Relaxed point defects in YTiNi (P4/nmm)

Each is one defect in a periodic cell, named by the atoms that it adds and removes. Nearby atoms may have rearranged, and its site needn't be the most stable one. Unless it was free, the lattice is the bulk crystal's, which may come from another functional.

One interstitial Sb atom (Ni24SbTi24Y24), relaxed in r2SCAN with the lattice free:
73
Lattice="0 -8.6666 0 8.6793 8.6666 0.0189 -21.6572 -21.6665 18.9059" pbc="T T T"
Ti 0.931 -5.419 0.006
Ti 1.085 -1.086 0.014
Ti 5.437 -1.086 0.147
Ti 7.599 1.054 0.108
Ti 5.607 3.248 0.052
Ti 7.599 5.441 0.108
Ni 3.24 -1.086 1.226
Ni -1.056 -5.419 1.288
Ni -1.056 -1.086 1.265
Sb 3.253 -5.419 1.539
Y 1.098 -3.221 2.443
Y 1.098 1.05 2.443
Y 5.425 -3.248 2.492
Y 5.425 1.077 2.492
Y -1.087 -9.752 4.063
Y -1.072 -5.419 4.092
Y 3.265 -1.086 4.091
Y 3.245 -5.419 4.481
Ni -3.26 -11.924 5.275
Ni -3.26 -7.581 5.275
Ni 1.097 -7.576 5.274
Ni 1.097 -3.262 5.274
Ti -3.248 -9.752 6.41
Ti -1.082 -7.593 6.409
Ti -1.082 -3.245 6.409
Ti 1.078 -1.086 6.402
Ti -5.426 -11.876 6.488
Ti -5.426 -7.629 6.488
Ti -3.215 -5.419 6.488
Ti 1.044 -5.419 6.515
Ni -5.426 -14.086 7.582
Ni -5.429 -9.752 7.595
Ni -1.084 -9.752 7.562
Ni -1.09 -5.419 7.598
Y -7.614 -16.287 8.762
Y -7.614 -11.884 8.762
Y -3.245 -11.921 8.768
Y -3.245 -7.584 8.768
Y -9.794 -18.419 10.338
Y -9.75 -14.086 10.317
Y -5.459 -14.086 10.31
Y -5.409 -9.752 10.349
Ni -11.945 -20.568 11.498
Ni -11.945 -16.27 11.498
Ni -7.604 -16.246 11.507
Ni -7.604 -11.925 11.507
Ti -14.116 -20.597 12.628
Ti -14.116 -16.241 12.628
Ti -9.783 -16.244 12.635
Ti -11.959 -14.086 12.573
Ti -9.783 -11.927 12.635
Ti -7.601 -9.752 12.622
Ti -11.942 -18.419 12.735
Ti -7.609 -14.086 12.67
Ni -14.11 -22.752 13.816
Ni -14.12 -18.419 13.773
Ni -9.763 -18.419 13.784
Ni -9.807 -14.086 13.79
Y -16.303 -24.966 14.949
Y -16.303 -20.538 14.949
Y -11.965 -16.079 14.958
Y -11.965 -12.092 14.958
Y -18.838 -27.085 16.446
Y -18.356 -22.752 16.541
Y -13.875 -18.419 16.511
Y -14.199 -22.752 16.645
Ni -16.378 -18.419 16.692
Ni -16.193 -24.859 17.803
Ni -16.193 -20.645 17.803
Ni -11.894 -20.576 17.776
Ni -11.894 -16.261 17.776
Ti -18.377 -24.791 18.829
Ti -18.377 -20.713 18.829
